Relaxed structures: Ir2NiO6

Films of Ir2NiO6 with (001) faces were cut to different thicknesses. Each has the bulk's composition, and bare surfaces. The in-plane lattice was held at the bulk's, and all atoms relaxed.

The (001) surface of Ir2NiO6 (P42/mnm), 4.6 Å film, spin-polarized, relaxed in PBEsol (doubtful):
9
Lattice="4.4297 0 0 0 4.4297 0 0 0 16.0989" pbc="T T F"
O 1.275 1.275 6.424
O 3.154 3.154 6.424
Ir 0 0 6.561
O 3.521 0.909 8.049
Ni 2.215 2.215 8.049
O 0.909 3.521 8.049
Ir 0 0 9.538
O 1.275 1.275 9.675
O 3.154 3.154 9.675

The (001) surface of Ir2NiO6 (P42/mnm), 9.2 Å film, spin-polarized, relaxed in PBEsol:
18
Lattice="4.4297 0 0 0 4.4297 0 0 0 20.7226" pbc="T T F"
O 1.273 1.273 6.399
O 3.157 3.157 6.399
Ir 0 0 6.675
Ni 2.215 2.215 7.846
O 3.542 0.888 8.087
O 0.888 3.542 8.087
O 1.352 1.352 9.55
O 3.077 3.077 9.55
Ir 0 0 9.676
Ir 2.215 2.215 11.047
O 3.567 0.863 11.173
O 0.863 3.567 11.173
O 1.327 1.327 12.636
O 3.103 3.103 12.636
Ni 0 0 12.877
Ir 2.215 2.215 14.048
O 3.488 0.942 14.324
O 0.942 3.488 14.324

The (001) surface of Ir2NiO6 (P42/mnm), 18.5 Å film, spin-polarized, relaxed in PBEsol:
36
Lattice="4.4297 0 0 0 4.4297 0 0 0 29.9699" pbc="T T F"
O 1.119 1.119 5.81
O 3.311 3.311 5.81
Ir 0 0 6.555
O 3.562 0.868 8.011
Ni 2.215 2.215 7.993
O 0.868 3.562 8.011
Ir 0 0 9.627
O 1.353 1.353 9.576
O 3.077 3.077 9.576
O 3.57 0.859 11.143
Ir 2.215 2.215 11.105
O 0.859 3.57 11.143
Ni 0 0 12.686
O 1.356 1.356 12.668
O 3.074 3.074 12.668
O 3.569 0.861 14.22
Ir 2.215 2.215 14.216
O 0.861 3.569 14.22
O 1.354 1.354 15.749
O 3.076 3.076 15.749
Ir 0 0 15.754
O 3.571 0.859 17.302
Ni 2.215 2.215 17.283
O 0.859 3.571 17.302
O 1.355 1.355 18.827
O 3.074 3.074 18.827
Ir 0 0 18.865
Ir 2.215 2.215 20.343
O 3.567 0.862 20.394
O 0.862 3.567 20.394
Ni 0 0 21.977
O 1.347 1.347 21.959
O 3.083 3.083 21.959
Ir 2.215 2.215 23.415
O 3.333 1.096 24.16
O 1.096 3.333 24.16
